Relaxed structures: P-6m2 NbN(10-10) on Fm-3m CaSe(100)

2 cells of NbN(10-10) on 1 of CaSe(100), with [1-21-3] along [011]; the film is strained by +3.0% and +0.4% in the plane and −0.8% along its normal. The learned potential PET-MAD placed the film on the substrate, for up to three pairs of terminations. DFT then relaxed up to 6 Å on each side of the interface, with the rest of the substrate held and the rest of the film rigid, and the same atoms of each slab alone.

The interface (7 Ca, 10 N, 10 Nb and 7 Se atoms), relaxed in r2SCAN+rVV10:
34
Lattice="4.1864 0 0 0 4.1864 0 0 0 44.8" pbc="T T F"
Se 2.094 2.092 6.753
Ca 0.001 4.185 6.864
Ca 2.094 2.093 9.718
Se 4.185 4.186 9.759
Ca 0 0 12.697
Se 2.093 2.093 12.697
Se 0 0 15.657
Ca 2.093 2.093 15.657
Ca 0 0 18.617
Se 2.093 2.093 18.617
Se 4.182 0.008 21.575
Ca 2.089 2.101 21.555
Ca 4.14 0.045 24.521
Se 2.084 2.108 24.493
N 3.412 0.734 27.296
N 1.238 2.906 27.368
Nb 1.269 0.773 27.917
Nb 3.371 2.876 27.912
N 2.326 1.818 29.66
N 0.225 3.921 29.684
Nb 0.229 1.821 30.5
Nb 2.324 3.915 30.5
N 3.369 0.776 32.198
N 1.276 2.869 32.198
Nb 1.273 0.777 33.041
Nb 3.366 2.87 33.041
N 2.319 1.825 34.724
N 0.226 3.918 34.724
Nb 0.226 1.825 35.582
Nb 2.319 3.918 35.582
N 3.367 0.779 37.27
N 1.274 2.872 37.27
Nb 1.276 0.782 38.06
Nb 3.369 2.876 38.06

The strained slab of P-6m2 NbN(10-10) alone (10 N and 10 Nb atoms), relaxed in r2SCAN+rVV10:
20
Lattice="4.1864 0 0 0 4.1864 0 0 0 24" pbc="T T F"
N 3.362 0.785 6.664
N 1.269 2.878 6.664
Nb 1.269 0.785 7.229
Nb 3.362 2.878 7.229
N 2.315 1.831 9.001
N 0.222 3.924 9.001
Nb 0.222 1.831 9.82
Nb 2.315 3.924 9.82
N 3.363 0.784 11.521
N 1.269 2.877 11.521
Nb 1.266 0.785 12.364
Nb 3.36 2.878 12.364
N 2.312 1.833 14.047
N 0.219 3.926 14.047
Nb 0.219 1.833 14.905
Nb 2.312 3.926 14.905
N 3.36 0.787 16.593
N 1.267 2.88 16.593
Nb 1.269 0.791 17.383
Nb 3.362 2.884 17.383
